Relaxed structures from a DFT study of Cu at the Σ3 (111)[1-10] symmetric tilt grain boundary in bcc Mo

They can include metastable forms and reference structures, such as a clean host or a free molecule. Learned potentials proposed many of the starting structures, and made any amorphous part.

A bicrystal and its third vector (CuMo119), relaxed in r2SCAN:
120
Lattice="8.9117 0 -0.0013 4.4559 7.7178 -0.0005 -0.004 0.0006 27.7139" pbc="T T T"
Mo 3.346 1.931 0.005
Mo 7.801 1.931 0.006
Mo 5.573 5.787 0.003
Mo 10.029 5.788 0.003
Mo 1.022 0.822 1.209
Mo 5.479 0.83 1.21
Mo 3.247 4.684 1.215
Mo 7.704 4.682 1.214
Mo 5.48 3.385 1.905
Mo 9.936 3.382 1.898
Mo 7.709 7.243 1.896
Mo 12.166 7.243 1.901
Mo 3.246 2.112 2.849
Mo 5.476 5.971 2.849
Mo 7.707 2.112 2.851
Mo 9.93 5.974 2.85
Mo 1.028 0.816 3.783
Mo 5.482 0.813 3.78
Mo 3.253 4.676 3.782
Mo 7.712 4.676 3.781
Mo 5.476 3.398 4.677
Mo 9.933 3.402 4.679
Mo 7.703 7.257 4.679
Mo 12.16 7.257 4.679
Mo 3.248 2.112 5.577
Mo 7.704 2.112 5.576
Mo 5.476 5.97 5.579
Mo 9.932 5.97 5.579
Mo 1.02 0.826 6.492
Mo 5.478 0.817 6.499
Mo 3.246 4.683 6.497
Mo 7.709 4.683 6.498
Mo 5.477 3.394 7.386
Mo 9.93 3.391 7.41
Mo 7.702 7.258 7.406
Mo 12.162 7.26 7.409
Mo 3.239 2.101 8.324
Mo 7.712 2.103 8.326
Mo 5.477 5.981 8.321
Mo 9.932 5.967 8.338
Mo 5.472 0.828 9.223
Mo 3.252 4.683 9.221
Mo 7.696 4.685 9.222
Mo 1.021 0.82 9.256
Mo 5.477 3.395 10.028
Mo 9.936 3.38 10.125
Mo 7.696 7.242 10.12
Mo 12.175 7.241 10.124
Mo 9.93 5.967 11.027
Mo 3.289 2.142 11.074
Mo 7.662 2.138 11.067
Mo 5.472 5.91 11.091
Mo 1.03 0.818 12.036
Mo 5.477 0.804 12.013
Mo 3.27 4.681 12.08
Mo 7.689 4.682 12.071
Cu 5.476 3.352 12.485
Mo 9.928 3.416 12.657
Mo 7.713 7.257 12.661
Mo 12.141 7.258 12.662
Mo 3.368 1.938 13.869
Mo 7.79 1.923 13.861
Mo 5.567 5.727 13.89
Mo 10.02 5.792 13.89
Mo 5.633 3.08 14.898
Mo 10.128 3.014 15.047
Mo 7.858 6.875 15.049
Mo 12.374 6.864 15.047
Mo 5.655 0.506 15.676
Mo 7.859 4.312 15.717
Mo 1.194 0.477 15.756
Mo 3.433 4.318 15.759
Mo 3.445 1.743 16.669
Mo 7.865 1.75 16.653
Mo 5.659 5.594 16.691
Mo 10.112 5.603 16.679
Mo 5.652 3.038 17.582
Mo 10.1 3.042 17.619
Mo 7.88 6.903 17.613
Mo 12.328 6.908 17.614
Mo 1.198 0.466 18.502
Mo 5.659 0.463 18.498
Mo 3.431 4.312 18.504
Mo 7.882 4.31 18.501
Mo 3.429 1.75 19.397
Mo 7.878 1.75 19.397
Mo 5.654 5.603 19.397
Mo 10.11 5.608 19.398
Mo 5.654 3.037 20.314
Mo 10.112 3.036 20.324
Mo 7.882 6.892 20.32
Mo 12.341 6.891 20.322
Mo 1.199 0.462 21.234
Mo 5.654 0.462 21.229
Mo 3.425 4.325 21.232
Mo 7.883 4.325 21.23
Mo 7.882 1.748 22.149
Mo 3.43 1.746 22.151
Mo 5.657 5.607 22.153
Mo 10.112 5.607 22.153
Mo 5.657 3.033 23.047
Mo 10.112 3.033 23.052
Mo 7.886 6.892 23.051
Mo 12.341 6.894 23.051
Mo 1.196 0.474 23.942
Mo 5.652 0.475 23.943
Mo 3.425 4.331 23.943
Mo 7.879 4.331 23.943
Mo 3.429 1.748 24.877
Mo 7.884 1.748 24.877
Mo 5.657 5.607 24.877
Mo 10.114 5.605 24.874
Mo 5.648 3.046 25.826
Mo 10.104 3.049 25.823
Mo 7.875 6.906 25.823
Mo 12.332 6.906 25.823
Mo 1.199 0.466 26.513
Mo 5.655 0.458 26.514
Mo 3.429 4.322 26.517
Mo 7.885 4.324 26.516

A bicrystal and its third vector (CuMo59), relaxed in r2SCAN:
60
Lattice="4.4559 0 0.001 0 7.7178 0.0084 0.0064 0.0302 27.6396" pbc="T T T"
Mo 3.342 1.93 0.006
Mo 1.114 5.788 0.006
Mo 1.132 0.855 1.204
Mo 3.36 4.716 1.211
Mo 1.131 3.407 1.905
Mo 3.359 7.27 1.905
Mo 3.36 2.141 2.849
Mo 1.133 6.001 2.847
Mo 1.131 0.841 3.782
Mo 3.359 4.704 3.779
Mo 1.132 3.428 4.678
Mo 3.361 7.283 4.68
Mo 3.36 2.14 5.579
Mo 1.132 5.997 5.584
Mo 1.133 0.845 6.495
Mo 3.36 4.71 6.497
Mo 1.132 3.416 7.391
Mo 3.36 7.291 7.411
Mo 3.361 2.122 8.321
Mo 1.132 6.006 8.33
Mo 3.361 4.715 9.219
Mo 1.133 0.848 9.254
Mo 1.132 3.426 10.03
Mo 3.36 7.255 10.117
Mo 3.36 2.208 11.077
Mo 1.133 5.932 11.088
Mo 1.132 0.857 12.003
Mo 3.358 4.773 12.266
Cu 1.131 3.399 12.455
Mo 3.363 7.327 12.629
Mo 3.344 1.989 13.809
Mo 1.12 5.74 13.87
Mo 1.111 3.105 14.85
Mo 3.336 6.862 14.988
Mo 1.109 0.546 15.63
Mo 3.34 4.329 15.697
Mo 3.338 1.778 16.573
Mo 1.109 5.633 16.626
Mo 1.11 3.069 17.525
Mo 3.338 6.944 17.549
Mo 1.109 0.503 18.424
Mo 3.337 4.338 18.436
Mo 3.338 1.785 19.325
Mo 1.11 5.64 19.329
Mo 1.109 3.072 20.245
Mo 3.337 6.925 20.247
Mo 1.11 0.496 21.16
Mo 3.338 4.361 21.162
Mo 3.337 1.78 22.077
Mo 1.109 5.641 22.08
Mo 1.109 3.067 22.976
Mo 3.337 6.928 22.98
Mo 1.11 0.51 23.869
Mo 3.338 4.367 23.871
Mo 3.338 1.781 24.806
Mo 1.109 5.639 24.804
Mo 1.111 3.081 25.753
Mo 3.339 6.94 25.752
Mo 1.11 0.496 26.436
Mo 3.337 4.355 26.442
